Relaxed crystal structures

Li2CoSnS4 (Pc), relaxed in PBE:
{"group": "Pc", "cell": {"a": 6.399, "b": 6.75, "c": 10.222, "beta": 128.77}, "sites": [["Li", "2a", 0, 0.1601, 0], ["Li", "2a", 0.2532, 0.3363, 0.7526], ["Co", "2a", 0.5027, 0.1722, 0.5044], ["Sn", "2a", 0.7448, 0.328, 0.2495], ["S", "2a", 0.1417, 0.1752, 0.5006], ["S", "2a", 0.3758, 0.3155, 0.2629], ["S", "2a", 0.6164, 0.1456, 0.0019], ["S", "2a", 0.8538, 0.3279, 0.7381]]}

Li2FeS2 (P3m1), relaxed in PBE:
{"group": "P3m1", "cell": {"a": 3.858, "c": 6.162}, "sites": [["Li", "1a", 0, 0, 0], ["S", "1b", "1/3", "2/3", 0.2032], ["S", "1c", "2/3", "1/3", 0.6923], ["Fe", "1b", "1/3", "2/3", 0.5903], ["Li", "1c", "2/3", "1/3", 0.3013]]}

LiMnCrS4 (Imma), relaxed in PBE:
{"group": "Imma", "cell": {"a": 7.055, "b": 7.12, "c": 9.967}, "sites": [["Li", "4e", 0, 0.25, 0.1208], ["Cr", "4b", 0, 0, 0.5], ["Mn", "4d", 0.25, 0.25, 0.75], ["S", "8h", 0, 0.9727, 0.2595], ["S", "8i", 0.273, 0.25, 0.9861]]}

LiCrS2 (I41/amd), relaxed in PBE:
{"group": "I4_1/amd", "origin": 1, "cell": {"a": 4.884, "c": 10.604}, "sites": [["Cr", "4a", 0, 0, 0], ["Li", "4b", 0, 0, 0.5], ["S", "8e", 0, 0, 0.2248]]}

Li2MnSnS4 (Pc), relaxed in PBE:
{"group": "Pc", "cell": {"a": 6.479, "b": 6.871, "c": 10.341, "beta": 128.94}, "sites": [["Li", "2a", 0, 0.1663, 0], ["Li", "2a", 0.2545, 0.3395, 0.7533], ["Mn", "2a", 0.5017, 0.1707, 0.5034], ["Sn", "2a", 0.7495, 0.3294, 0.2517], ["S", "2a", 0.1286, 0.1704, 0.501], ["S", "2a", 0.3768, 0.3215, 0.2553], ["S", "2a", 0.6237, 0.1598, 0.0048], ["S", "2a", 0.8679, 0.3361, 0.748]]}

Li2MnCrS4 (Pc), relaxed in PBE:
{"group": "Pc", "cell": {"a": 6.309, "b": 6.631, "c": 10.078, "beta": 129.04}, "sites": [["Li", "2a", 0, 0.1702, 0], ["Li", "2a", 0.2565, 0.3462, 0.7548], ["Mn", "2a", 0.4985, 0.1786, 0.5057], ["Cr", "2a", 0.7493, 0.3226, 0.2503], ["S", "2a", 0.1049, 0.1822, 0.485], ["S", "2a", 0.4123, 0.3132, 0.2602], ["S", "2a", 0.6295, 0.1603, 0.0224], ["S", "2a", 0.8547, 0.3639, 0.7469]]}

LiCrTeS (I41md), relaxed in PBE:
{"group": "I4_1md", "cell": {"a": 7.539, "c": 10.753}, "sites": [["Cr", "8b", 0, 0.2729, 0.5], ["Li", "8b", 0, 0.2052, 0.0346], ["S", "8b", 0, 0.2338, 0.267], ["Te", "8b", 0, 0.2615, 0.7513]]}

LiTlCr2S4 (Imma), relaxed in PBE:
{"group": "Imma", "cell": {"a": 7.642, "b": 7.341, "c": 10.655}, "sites": [["Tl", "4a", 0, 0, 0], ["Li", "4c", 0.25, 0.25, 0.25], ["Cr", "4b", 0, 0, 0.5], ["Cr", "4d", 0.25, 0.25, 0.75], ["S", "8h", 0, 0.9758, 0.2723], ["S", "8i", 0.2953, 0.25, 0.9849]]}
